Relaxed point defects in Nb9VO25 (I-4)

Each is one defect in a periodic cell, named by the atoms that it adds and removes. Nearby atoms may have rearranged, and its site needn't be the most stable one. Unless it was free, the lattice is the bulk crystal's, which may come from another functional.

Bi in place of one Nb atom (BiNb26O75V3), loosely relaxed in r2SCAN:
105
Lattice="0 0 -11.4544 7.895 -7.895 -5.7272 -7.895 -7.895 -5.7272" pbc="T T T"
Nb -0.001 -15.788 -19.077
O -2.782 -12.329 -19.065
Nb 1.687 -12.334 -19.07
O -0.15 -11.349 -19.129
Nb -1.81 -10.63 -19.137
O 0.809 -13.949 -19.045
O 0 -15.788 -17.184
O 1.777 -11.802 -17.176
O 4.432 -10.67 -17.2
O -2.31 -10.376 -17.192
Nb -4.406 -9.604 -17.197
O 0.793 -9.093 -17.201
O -5.988 -8.677 -17.208
O 3.43 -8.036 -17.15
Nb 2.738 -9.702 -17.142
O 0.812 -13.952 -15.282
O -2.784 -12.332 -15.256
Nb 1.691 -12.337 -15.263
O -0.151 -11.352 -15.291
Nb -1.811 -10.636 -15.303
O 2.481 -10.198 -15.261
O -3.916 -9.68 -15.272
O 3.911 -6.105 -15.269
O -2.48 -5.59 -15.265
O -1.192 -8.698 -15.249
O -7.878 -7.887 -15.226
O 1.191 -7.092 -15.248
V 0 -7.896 -14.315
O 1.79 -11.806 -13.366
O 4.439 -10.677 -13.377
O -2.305 -10.375 -13.375
Nb -4.443 -9.585 -13.372
O 0.804 -9.088 -13.382
O -3.455 -7.744 -13.354
O 6.058 -7.082 -13.356
O -0.803 -6.701 -13.385
Nb 4.442 -6.201 -13.372
O 2.304 -5.412 -13.374
O -4.439 -5.112 -13.38
O -1.787 -3.979 -13.369
Nb 2.742 -9.704 -13.333
O -6.057 -8.706 -13.344
O 3.457 -8.043 -13.344
Nb -2.742 -6.083 -13.339
O -0.144 -11.325 -11.485
Nb -1.808 -10.631 -11.494
O -3.908 -9.669 -11.46
O 3.907 -6.117 -11.459
Nb 1.808 -5.157 -11.494
O 0.142 -4.465 -11.479
O 0.785 -13.883 -11.446
O -2.779 -12.324 -11.434
Nb 1.71 -12.3 -11.441
O 2.483 -10.204 -11.444
O -1.198 -8.686 -11.431
O 1.197 -7.103 -11.43
O -2.481 -5.584 -11.448
Nb -1.71 -3.488 -11.444
O 2.776 -3.462 -11.438
O -0.786 -1.903 -11.433
V 0 -7.895 -10.499
O 4.435 -10.676 -9.568
O -2.303 -10.376 -9.558
Nb -4.441 -9.581 -9.565
O 0.8 -9.093 -9.568
O -6.058 -8.705 -9.583
O 6.057 -7.082 -9.592
O -0.8 -6.697 -9.57
Nb 4.441 -6.206 -9.565
O 2.303 -5.414 -9.558
O -4.436 -5.113 -9.571
O 1.788 -11.806 -9.533
Nb 2.737 -9.704 -9.498
O 3.454 -8.044 -9.506
O -3.454 -7.744 -9.516
Nb -2.737 -6.083 -9.504
O -1.789 -3.984 -9.536
O -3.909 -9.682 -7.651
O 7.881 -7.899 -7.684
Nb 1.811 -5.157 -7.683
O 0.15 -4.44 -7.672
O 2.481 -10.196 -7.623
O -1.195 -8.694 -7.612
O 1.196 -7.095 -7.611
O 3.912 -6.107 -7.647
O -2.48 -5.592 -7.627
Nb -1.687 -3.452 -7.621
O 2.782 -3.459 -7.614
O -0.81 -1.835 -7.604
V 0.001 -7.895 -6.678
Bi -7.895 -7.893 -5.728
O -3.426 -7.753 -5.707
O 5.99 -7.108 -5.736
O -0.79 -6.695 -5.75
Nb 4.406 -6.183 -5.739
Nb -2.735 -6.087 -5.693
O 2.309 -5.414 -5.737
O -4.432 -5.121 -5.746
O -1.776 -3.985 -5.726
Nb 1.81 -5.152 -3.848
O 0.149 -4.439 -3.833
Nb -1.692 -3.451 -3.814
O 2.781 -3.455 -3.807
O -0.81 -1.838 -3.841
Nb 0 0.001 -3.835

Bi in place of one Nb atom (BiNb26O75V3, charge +2, atomic moments summing to 1.7 μB), loosely relaxed in r2SCAN:
105
Lattice="0 0 -11.4544 7.895 -7.895 -5.7272 -7.895 -7.895 -5.7272" pbc="T T T"
Nb -0.049 -15.665 -22.813
O 0.808 -14.015 -19.094
O -2.804 -12.449 -19.074
Nb 1.558 -12.351 -19.079
O -0.195 -11.401 -19.134
Nb -1.934 -10.768 -19.141
O 1.798 -11.916 -17.174
O -2.365 -10.482 -17.178
Nb -4.492 -9.554 -17.19
O -6.045 -8.611 -17.159
O 4.462 -10.719 -17.082
Nb 2.775 -9.762 -17.144
O 3.436 -8.089 -17.112
O 0.741 -9.384 -17.025
Nb 1.742 -12.344 -15.25
O -0.184 -11.418 -15.271
Nb -1.823 -10.666 -15.314
O -3.959 -9.642 -15.254
O -1.268 -8.668 -15.346
O 1.117 -7.099 -15.252
O 3.939 -6.12 -15.304
O -2.42 -5.533 -15.319
O 2.471 -10.258 -15.237
O 7.86 -7.927 -15.249
Nb -0.065 -15.687 -15.122
O 0.823 -13.951 -15.141
O -2.873 -12.316 -15.121
V -0.111 -7.86 -14.362
O 1.794 -11.788 -13.351
O 4.4 -10.466 -13.371
O -2.308 -10.271 -13.379
Nb -4.194 -9.126 -13.376
O 0.633 -9.121 -13.397
O -5.986 -8.648 -13.355
O -3.368 -7.516 -13.368
O 6.018 -7.264 -13.378
O -0.86 -6.662 -13.429
Nb 4.415 -6.352 -13.394
O 2.351 -5.447 -13.383
O -4.446 -5.058 -13.402
O -1.792 -3.85 -13.365
Nb 2.489 -9.664 -13.327
O 3.28 -8.024 -13.349
Nb -2.704 -5.711 -13.34
O -2.856 -12.328 -11.589
O 0.797 -13.92 -11.5
O -0.17 -11.379 -11.487
Nb -1.818 -10.659 -11.49
O 2.462 -10.235 -11.458
O -3.966 -9.659 -11.499
O 1.123 -7.117 -11.498
O 3.951 -6.134 -11.456
Nb 1.817 -5.157 -11.514
O 0.135 -4.454 -11.528
Nb 1.756 -12.329 -11.442
O -1.264 -8.682 -11.38
O 7.87 -7.905 -11.406
O -2.423 -5.541 -11.41
Nb -1.605 -3.388 -11.372
O 2.722 -3.427 -11.434
O -0.787 -1.795 -11.336
V -0.004 -7.923 -10.508
O 4.456 -10.717 -9.662
O 0.818 -9.164 -9.677
O -2.354 -10.458 -9.573
Nb -4.493 -9.539 -9.563
O -6.058 -8.627 -9.57
O 2.274 -5.504 -9.641
O 1.793 -11.856 -9.542
Nb 2.768 -9.747 -9.493
O 3.481 -8.095 -9.53
O -3.374 -7.752 -9.521
Nb 4.342 -6.177 -9.532
Nb -2.665 -6.097 -9.513
O -4.391 -5.137 -9.5
O -1.604 -3.984 -9.471
O 6.028 -7.02 -9.414
O -0.692 -6.71 -9.439
O 1.672 -3.197 -7.991
Bi 1.295 -5.714 -7.683
O 2.862 -3.426 -7.728
O 2.515 -10.261 -7.614
O -3.942 -9.695 -7.646
O 3.633 -6.168 -7.648
O -2.415 -5.498 -7.639
Nb -1.895 -3.356 -7.634
O -0.634 -1.986 -7.609
O -1.251 -8.847 -7.547
O 1.268 -7.773 -7.524
Nb -0.001 -0.088 -7.515
V -0.061 -8.22 -6.524
O 6.017 -7.046 -5.854
O -0.689 -6.695 -5.933
Nb 4.345 -6.188 -5.793
O -4.395 -5.147 -5.794
O -1.625 -3.989 -5.8
O -3.36 -7.754 -5.724
Nb -2.658 -6.097 -5.715
O 2.263 -5.435 -5.691
Nb -1.624 -3.387 -3.901
O -0.799 -1.787 -3.927
Nb 1.819 -5.13 -3.837
O 0.14 -4.433 -3.782
O 2.741 -3.421 -3.82
O 0.007 -0.257 -1.863

Bi in place of one Nb atom (BiNb26O75V3, charge -2), loosely relaxed in r2SCAN:
105
Lattice="0 0 -11.4544 7.895 -7.895 -5.7272 -7.895 -7.895 -5.7272" pbc="T T T"
O 0.91 -14.004 -19.118
Nb 1.671 -12.356 -19.094
O -0.191 -11.445 -19.146
Nb -1.852 -10.69 -19.134
O -2.91 -12.277 -19.037
O 4.417 -10.657 -17.329
O 1.781 -11.878 -17.191
O -2.309 -10.395 -17.18
Nb 2.72 -9.711 -17.158
Nb -4.444 -9.534 -17.178
O 0.741 -9.251 -17.116
O -6.025 -8.635 -17.117
O 3.437 -8.055 -17.091
Nb 7.839 -7.874 -17.023
Nb 1.669 -12.334 -15.254
O -0.159 -11.318 -15.308
Nb -1.816 -10.597 -15.311
O 2.463 -10.232 -15.292
O -3.907 -9.661 -15.283
O -1.205 -8.654 -15.291
O -2.431 -5.594 -15.312
O -2.74 -12.346 -15.217
O -7.827 -7.945 -15.176
O 1.176 -7.077 -15.241
O 3.994 -6.122 -15.212
O 0.709 -13.897 -15.125
V -0.005 -7.885 -14.321
O 4.347 -10.709 -13.51
O 1.764 -11.803 -13.36
O -2.289 -10.339 -13.368
Nb -4.476 -9.675 -13.36
O 0.793 -9.092 -13.409
O -3.536 -7.718 -13.372
O -0.828 -6.701 -13.396
Nb -2.774 -6.088 -13.368
O -4.402 -5.05 -13.442
O -1.745 -3.974 -13.39
Nb 2.761 -9.723 -13.339
O -6.161 -8.887 -13.324
O 3.521 -8.059 -13.318
O 6.182 -6.865 -13.296
Nb 4.467 -6.23 -13.323
O 2.325 -5.457 -13.329
O -2.723 -12.351 -11.456
Nb 1.726 -12.356 -11.452
O -0.135 -11.317 -11.488
Nb -1.796 -10.612 -11.488
O 2.516 -10.23 -11.458
O 1.146 -7.083 -11.466
O -2.486 -5.602 -11.476
Nb 1.821 -5.116 -11.452
Nb -1.706 -3.447 -11.453
O 2.752 -3.411 -11.483
O 0.771 -13.934 -11.407
O -3.925 -9.669 -11.442
O -1.231 -8.653 -11.416
O 3.952 -6.122 -11.432
O 0.133 -4.433 -11.418
O -0.809 -1.832 -11.401
O -7.664 -7.764 -11.35
V -0.008 -7.874 -10.501
O 0.801 -9.135 -9.676
O 1.793 -11.826 -9.565
O 4.457 -10.694 -9.577
O -2.31 -10.403 -9.564
O 2.376 -5.46 -9.621
O -4.503 -5.209 -9.562
O -2.007 -3.926 -9.617
Nb 2.741 -9.721 -9.515
Nb -4.445 -9.52 -9.54
O -6.044 -8.658 -9.5
O 3.475 -8.075 -9.54
O -3.392 -7.728 -9.52
O 6.032 -7.127 -9.515
O -0.758 -6.652 -9.524
Nb 4.397 -6.17 -9.503
Nb -2.722 -6.038 -9.537
Nb 7.834 -7.855 -9.399
O 0.071 -3.713 -8.177
O -2.446 -5.504 -7.665
O 2.428 -10.205 -7.648
O -3.905 -9.621 -7.629
O -1.223 -8.772 -7.626
O -7.781 -7.946 -7.551
O 1.233 -7.545 -7.634
O 3.939 -6.186 -7.605
Bi 1.509 -5.211 -7.633
O 2.904 -3.515 -7.639
Nb -1.662 -3.38 -7.636
Nb -0.008 -0.047 -7.456
O -1.205 -1.555 -7.343
V -0.001 -8.056 -6.657
O -0.69 -6.603 -5.937
O -4.419 -5.161 -5.787
O -1.728 -3.963 -5.763
O -3.35 -7.734 -5.738
O 6.046 -7.121 -5.672
Nb 4.402 -6.174 -5.71
Nb -2.641 -6.072 -5.74
O 2.433 -5.425 -5.571
O 0.173 -4.417 -3.873
Nb 1.857 -5.114 -3.781
Nb -1.661 -3.451 -3.817
O -0.799 -1.817 -3.831
O 2.782 -3.41 -3.722

Bi in place of one Nb atom (BiNb26O75V3, charge -1, atomic moments summing to 0.9 μB), loosely relaxed in r2SCAN:
105
Lattice="0 0 -11.4544 7.895 -7.895 -5.7272 -7.895 -7.895 -5.7272" pbc="T T T"
O 0.874 -13.976 -19.095
O -2.869 -12.303 -19.062
Nb 1.67 -12.341 -19.085
O -0.18 -11.403 -19.133
Nb -1.85 -10.683 -19.132
O 4.425 -10.655 -17.293
O 1.775 -11.841 -17.184
O -2.313 -10.395 -17.186
Nb -4.437 -9.553 -17.185
Nb 2.723 -9.708 -17.148
O 0.764 -9.156 -17.149
O -6.027 -8.657 -17.136
O 3.443 -8.052 -17.121
Nb 7.876 -7.889 -17.042
Nb 1.664 -12.334 -15.255
O -0.148 -11.305 -15.314
Nb -1.811 -10.6 -15.312
O 2.475 -10.219 -15.277
O -3.902 -9.665 -15.287
O -1.205 -8.66 -15.281
O -2.454 -5.587 -15.287
O 0.726 -13.91 -15.169
O -2.725 -12.351 -15.232
O -7.788 -7.898 -15.2
O 1.173 -7.075 -15.23
O 3.972 -6.124 -15.245
V -0.011 -7.883 -14.313
O 1.759 -11.805 -13.358
O 4.352 -10.728 -13.432
O -2.284 -10.345 -13.372
Nb -4.452 -9.628 -13.369
O 0.791 -9.092 -13.4
O -3.514 -7.719 -13.359
O -0.827 -6.695 -13.386
Nb 4.46 -6.237 -13.351
O -4.415 -5.056 -13.417
O -1.751 -3.973 -13.373
Nb 2.739 -9.719 -13.329
O -6.13 -8.847 -13.344
O 3.503 -8.061 -13.331
O 6.146 -6.943 -13.332
Nb -2.77 -6.074 -13.345
O 2.322 -5.45 -13.346
O -0.142 -11.313 -11.482
Nb -1.807 -10.612 -11.49
O 1.157 -7.086 -11.461
O 3.964 -6.125 -11.45
O -2.488 -5.582 -11.461
Nb 1.812 -5.126 -11.473
O 2.757 -3.426 -11.485
O 0.754 -13.925 -11.421
O -2.733 -12.352 -11.448
Nb 1.686 -12.34 -11.443
O 2.491 -10.215 -11.448
O -3.91 -9.665 -11.447
O -1.222 -8.663 -11.425
O -7.705 -7.801 -11.376
O 0.136 -4.432 -11.419
Nb -1.707 -3.443 -11.44
O -0.804 -1.829 -11.402
V -0.012 -7.874 -10.503
O 1.782 -11.814 -9.553
O 4.438 -10.682 -9.554
O -2.306 -10.388 -9.561
O 0.787 -9.115 -9.633
O -0.788 -6.66 -9.553
O 2.398 -5.457 -9.637
O -4.489 -5.172 -9.574
O -1.943 -3.924 -9.581
Nb 2.723 -9.704 -9.509
Nb -4.435 -9.54 -9.55
O -6.043 -8.682 -9.531
O 3.468 -8.062 -9.536
O -3.417 -7.732 -9.52
O 6.054 -7.136 -9.521
Nb 4.441 -6.188 -9.541
Nb -2.741 -6.049 -9.523
Nb 7.867 -7.883 -9.41
O 0.082 -4.001 -7.957
O 1.188 -7.372 -7.681
O 2.431 -10.182 -7.636
O -3.907 -9.643 -7.637
O -1.233 -8.742 -7.604
O -7.755 -7.929 -7.568
O 3.937 -6.16 -7.622
O -2.481 -5.542 -7.646
Bi 1.704 -5.234 -7.646
O 2.93 -3.489 -7.634
Nb -1.695 -3.418 -7.617
O -1.081 -1.646 -7.486
Nb 0.004 -0.032 -7.486
V -0.031 -7.982 -6.662
O -0.741 -6.623 -5.862
O -4.45 -5.154 -5.762
O -3.388 -7.74 -5.725
O 6.06 -7.13 -5.709
Nb 4.443 -6.198 -5.716
Nb -2.712 -6.065 -5.714
O -1.795 -3.961 -5.736
O 2.399 -5.457 -5.608
O 0.159 -4.415 -3.874
Nb 1.831 -5.116 -3.791
Nb -1.692 -3.446 -3.802
O 2.785 -3.431 -3.757
O -0.809 -1.821 -3.82

Bi in place of one Nb atom (BiNb26O75V3, charge +1, atomic moments summing to 0.8 μB), loosely relaxed in r2SCAN:
105
Lattice="0 0 -11.4544 7.895 -7.895 -5.7272 -7.895 -7.895 -5.7272" pbc="T T T"
Nb -0.061 -15.703 -22.787
O 0.706 -13.981 -19.055
O -2.755 -12.433 -19.066
Nb 1.556 -12.364 -19.068
O -0.173 -11.355 -19.141
Nb -1.896 -10.707 -19.139
O 1.79 -11.89 -17.173
O -2.329 -10.447 -17.187
Nb -4.475 -9.553 -17.175
O 4.454 -10.727 -17.104
Nb 2.767 -9.753 -17.136
O 0.774 -9.272 -17.086
O -6.032 -8.636 -17.129
O 3.454 -8.086 -17.136
O -0.164 -11.381 -15.279
Nb -1.819 -10.651 -15.315
O -3.915 -9.636 -15.267
O -1.256 -8.668 -15.304
O 3.94 -6.145 -15.265
O -2.441 -5.578 -15.299
O 0.811 -13.954 -15.192
O -2.832 -12.326 -15.191
Nb 1.723 -12.346 -15.245
O 2.471 -10.241 -15.235
O 1.14 -7.112 -15.234
Nb -0.069 -15.716 -15.111
V -0.09 -7.866 -14.337
O 4.417 -10.492 -13.377
O -2.328 -10.357 -13.372
Nb -4.316 -9.296 -13.365
O 0.65 -9.129 -13.379
O 6.006 -7.279 -13.374
O -0.839 -6.667 -13.41
Nb 4.431 -6.306 -13.359
O -4.487 -5.145 -13.398
O -1.813 -3.939 -13.36
O 1.793 -11.807 -13.346
Nb 2.521 -9.661 -13.315
O -5.984 -8.544 -13.267
O 3.307 -8.033 -13.322
O -3.359 -7.662 -13.341
Nb -2.76 -5.879 -13.337
O 2.354 -5.465 -13.349
O -2.786 -12.357 -11.482
O -0.148 -11.365 -11.483
Nb -1.803 -10.653 -11.491
O -3.989 -9.764 -11.499
O 1.123 -7.123 -11.499
Nb 1.831 -5.147 -11.48
O 0.149 -4.461 -11.494
O 2.764 -3.448 -11.454
O 0.797 -13.938 -11.441
Nb 1.75 -12.347 -11.431
O 2.478 -10.239 -11.45
O -1.247 -8.693 -11.384
O 3.966 -6.149 -11.434
O -2.453 -5.566 -11.424
Nb -1.629 -3.426 -11.414
O -0.802 -1.82 -11.407
V 0.002 -7.911 -10.501
O 0.834 -9.143 -9.65
O 4.44 -10.751 -9.64
O -2.344 -10.432 -9.567
Nb -4.488 -9.562 -9.551
O -6.059 -8.661 -9.576
O -3.398 -7.759 -9.559
O 2.303 -5.567 -9.624
O 1.792 -11.864 -9.531
Nb 2.765 -9.745 -9.483
O 3.523 -8.11 -9.493
O -0.726 -6.691 -9.49
Nb 4.359 -6.178 -9.501
Nb -2.687 -6.1 -9.525
O -4.406 -5.134 -9.507
O -1.647 -3.984 -9.493
O 0.021 -0.101 -9.492
O 6.04 -7.04 -9.361
O 1.489 -3.046 -8.818
O 2.461 -3.287 -7.902
Bi 1.387 -5.374 -7.656
O 2.505 -10.252 -7.61
O -3.924 -9.674 -7.641
O -1.21 -8.796 -7.595
O 1.26 -7.524 -7.582
O 3.706 -6.071 -7.617
O -2.419 -5.514 -7.643
Nb -1.878 -3.387 -7.636
O -0.628 -2.007 -7.57
Nb -0.028 -0.096 -7.497
V -0.001 -8.101 -6.615
O -0.69 -6.658 -5.912
O 6.028 -7.085 -5.796
O -4.396 -5.155 -5.79
O -1.658 -3.994 -5.776
O -3.354 -7.759 -5.742
Nb 4.363 -6.185 -5.749
Nb -2.654 -6.101 -5.713
O -0.049 -0.063 -5.65
O 2.323 -5.429 -5.641
Nb -1.651 -3.429 -3.85
Nb 1.822 -5.148 -3.798
O 0.144 -4.451 -3.801
O -0.828 -1.814 -3.814
O 2.748 -3.44 -3.748
O 0.106 -0.189 -1.838

Bi in place of one Nb atom (BiNb26O75V3, charge +4), loosely relaxed in r2SCAN:
105
Lattice="0 0 -11.4544 7.895 -7.895 -5.7272 -7.895 -7.895 -5.7272" pbc="T T T"
O 0.159 -15.332 -21.076
O -0.151 -11.301 -19.173
Nb 1.619 -12.352 -19.051
O -2.763 -12.32 -19.105
Nb -1.838 -10.618 -19.144
O 0.746 -13.931 -18.854
O 0.864 -9.157 -17.261
O 1.811 -11.768 -17.196
O 4.492 -10.698 -17.194
O -2.331 -10.357 -17.216
Nb 2.823 -9.732 -17.166
Nb -4.49 -9.532 -17.217
O -6.092 -8.635 -17.217
O 3.49 -8.048 -17.168
O 0.799 -13.965 -15.469
Nb 1.642 -12.356 -15.333
O -2.793 -12.296 -15.266
O -0.158 -11.334 -15.307
Nb -1.823 -10.608 -15.347
O 2.525 -10.204 -15.285
O -3.953 -9.634 -15.311
O -1.192 -8.677 -15.264
O 3.886 -6.116 -15.297
O -2.503 -5.592 -15.28
O 1.185 -7.109 -15.186
Nb -0.046 -15.732 -15.029
V -0.007 -7.926 -14.271
Nb -4.537 -9.53 -13.462
O -6.134 -8.651 -13.5
O 6.038 -7.111 -13.469
O 1.82 -11.818 -13.411
O -2.385 -10.349 -13.417
Nb 2.819 -9.689 -13.417
O 0.819 -9.159 -13.414
O 3.462 -8.018 -13.352
O -0.861 -6.743 -13.352
Nb 4.437 -6.18 -13.413
O 2.319 -5.406 -13.384
O -4.484 -5.135 -13.406
O -1.817 -3.995 -13.356
O 4.459 -10.679 -13.293
O -3.496 -7.756 -13.305
Nb -2.81 -6.085 -13.328
O 0.153 -15.36 -13.198
Nb 7.826 -7.883 -13.205
O -0.771 -12.023 -11.471
Bi 1.204 -11.879 -11.461
Nb -2.159 -10.6 -11.516
O 2.379 -10.128 -11.464
O -4.003 -9.651 -11.479
O -0.988 -8.99 -11.462
O 3.933 -6.08 -11.482
Nb 1.839 -5.142 -11.51
O 0.147 -4.454 -11.499
O 2.742 -3.409 -11.456
O -3.143 -12.253 -11.435
O 1.198 -7.097 -11.421
O -2.525 -5.584 -11.434
Nb -1.694 -3.607 -11.4
Nb -0.117 -0.177 -11.297
O -0.84 -1.887 -11.221
V 0.042 -7.963 -10.507
O 4.469 -10.693 -9.683
O -3.54 -7.752 -9.562
O -0.891 -6.812 -9.647
Nb 4.439 -6.161 -9.578
O 2.325 -5.399 -9.58
O -4.462 -5.11 -9.551
O 1.829 -11.807 -9.522
O -2.387 -10.324 -9.55
Nb 2.84 -9.69 -9.47
Nb -4.54 -9.571 -9.519
O 0.869 -9.095 -9.527
O -6.15 -8.706 -9.48
O 3.517 -8.028 -9.534
O 6.069 -7.05 -9.501
Nb -2.804 -6.11 -9.477
O -1.819 -4.053 -9.503
O -0.788 -1.832 -7.827
O 1.253 -7.133 -7.707
O 3.901 -6.095 -7.661
Nb 1.823 -5.14 -7.692
O 0.112 -4.518 -7.672
O 2.567 -10.215 -7.636
O -3.95 -9.64 -7.646
O -1.18 -8.67 -7.61
O -2.537 -5.619 -7.564
Nb -1.638 -3.451 -7.613
O 2.703 -3.42 -7.629
V 0.123 -7.971 -6.761
O 6.1 -6.971 -5.766
Nb 4.416 -6.24 -5.767
O -5.415 -5.854 -5.786
O 2.236 -5.468 -5.757
O -3.375 -7.726 -5.708
O -0.564 -6.728 -5.724
Nb -2.388 -6.217 -5.682
O -1.728 -3.979 -5.71
O -0.097 -0.132 -5.668
O -4.345 -5.165 -5.599
Nb 1.804 -5.174 -3.879
O 0.124 -4.456 -3.844
O 2.73 -3.456 -3.817
Nb -1.633 -3.426 -3.761
O -0.826 -1.779 -3.502

Bi in place of one Nb atom (BiNb26O75V3, charge +3, atomic moments summing to 0.8 μB), loosely relaxed in r2SCAN:
105
Lattice="0 0 -11.4544 7.895 -7.895 -5.7272 -7.895 -7.895 -5.7272" pbc="T T T"
O 0.132 -15.381 -21.066
O -0.157 -11.307 -19.157
O -2.776 -12.309 -19.093
Nb -1.831 -10.609 -19.142
Nb 1.645 -12.345 -19.045
O 0.769 -13.93 -18.92
O 0.859 -9.136 -17.256
O 1.798 -11.766 -17.187
O 4.483 -10.701 -17.197
O -2.334 -10.348 -17.213
Nb 2.813 -9.723 -17.155
Nb -4.496 -9.544 -17.216
O -6.098 -8.641 -17.22
O 3.506 -8.051 -17.157
O 0.805 -13.952 -15.395
O -2.789 -12.293 -15.262
Nb 1.65 -12.345 -15.317
O -0.16 -11.329 -15.316
Nb -1.818 -10.594 -15.347
O 2.525 -10.198 -15.281
O -3.954 -9.64 -15.309
O -1.195 -8.672 -15.261
O 3.889 -6.119 -15.291
O -2.5 -5.601 -15.282
O 1.185 -7.106 -15.181
V -0.008 -7.92 -14.266
Nb -4.53 -9.544 -13.46
O -6.134 -8.674 -13.498
O 1.797 -11.784 -13.408
O -2.382 -10.351 -13.413
Nb 2.803 -9.682 -13.407
O 0.823 -9.152 -13.415
O 6.044 -7.092 -13.448
Nb 4.434 -6.169 -13.411
Nb -2.792 -6.096 -13.353
O 2.318 -5.405 -13.382
O -4.468 -5.123 -13.392
O -1.81 -4.004 -13.366
O 4.449 -10.692 -13.312
O 3.474 -8.021 -13.344
O -3.5 -7.757 -13.322
O -0.855 -6.766 -13.316
O 0.123 -15.409 -13.217
Nb 7.831 -7.878 -13.235
O -0.733 -12.027 -11.461
Nb -2.14 -10.59 -11.516
O 2.383 -10.127 -11.456
O -3.979 -9.655 -11.477
O -0.966 -9.011 -11.467
O 3.922 -6.08 -11.478
Nb 1.833 -5.151 -11.509
O 0.146 -4.454 -11.498
O 2.74 -3.415 -11.452
O -3.089 -12.266 -11.418
Bi 1.247 -11.892 -11.449
O 1.221 -7.106 -11.415
O -2.524 -5.586 -11.441
Nb -1.714 -3.626 -11.412
O -0.849 -1.897 -11.254
Nb -0.119 -0.198 -11.315
V 0.055 -7.961 -10.507
O 4.462 -10.693 -9.672
O -0.885 -6.82 -9.658
O -3.537 -7.753 -9.558
Nb 4.441 -6.153 -9.578
O 2.326 -5.396 -9.573
O -4.456 -5.105 -9.551
O 1.816 -11.763 -9.502
O -2.383 -10.322 -9.547
Nb 2.833 -9.686 -9.461
Nb -4.534 -9.583 -9.518
O 0.867 -9.088 -9.511
O -6.143 -8.712 -9.486
O 3.515 -8.025 -9.527
O 6.067 -7.054 -9.53
Nb -2.803 -6.11 -9.481
O -1.811 -4.051 -9.509
Nb 7.845 -7.853 -9.332
O -0.803 -1.83 -7.776
O 1.242 -7.127 -7.701
O 3.908 -6.098 -7.658
Nb 1.822 -5.145 -7.688
O 0.124 -4.497 -7.671
O 2.564 -10.205 -7.624
O -3.951 -9.638 -7.643
O -1.19 -8.664 -7.605
O -2.504 -5.633 -7.585
Nb -1.656 -3.46 -7.615
O 2.724 -3.431 -7.615
V 0.105 -7.954 -6.752
O 6.118 -6.959 -5.763
Nb 4.43 -6.228 -5.765
O 2.25 -5.475 -5.753
O -4.383 -5.119 -5.759
O -3.41 -7.723 -5.7
O -0.603 -6.724 -5.725
Nb -2.438 -6.206 -5.683
O -5.498 -5.863 -5.697
O -1.76 -3.994 -5.719
O -0.047 -0.068 -5.679
Nb 1.8 -5.185 -3.879
O 0.13 -4.452 -3.859
O 2.739 -3.462 -3.814
Nb -1.649 -3.446 -3.779
O -0.828 -1.795 -3.569
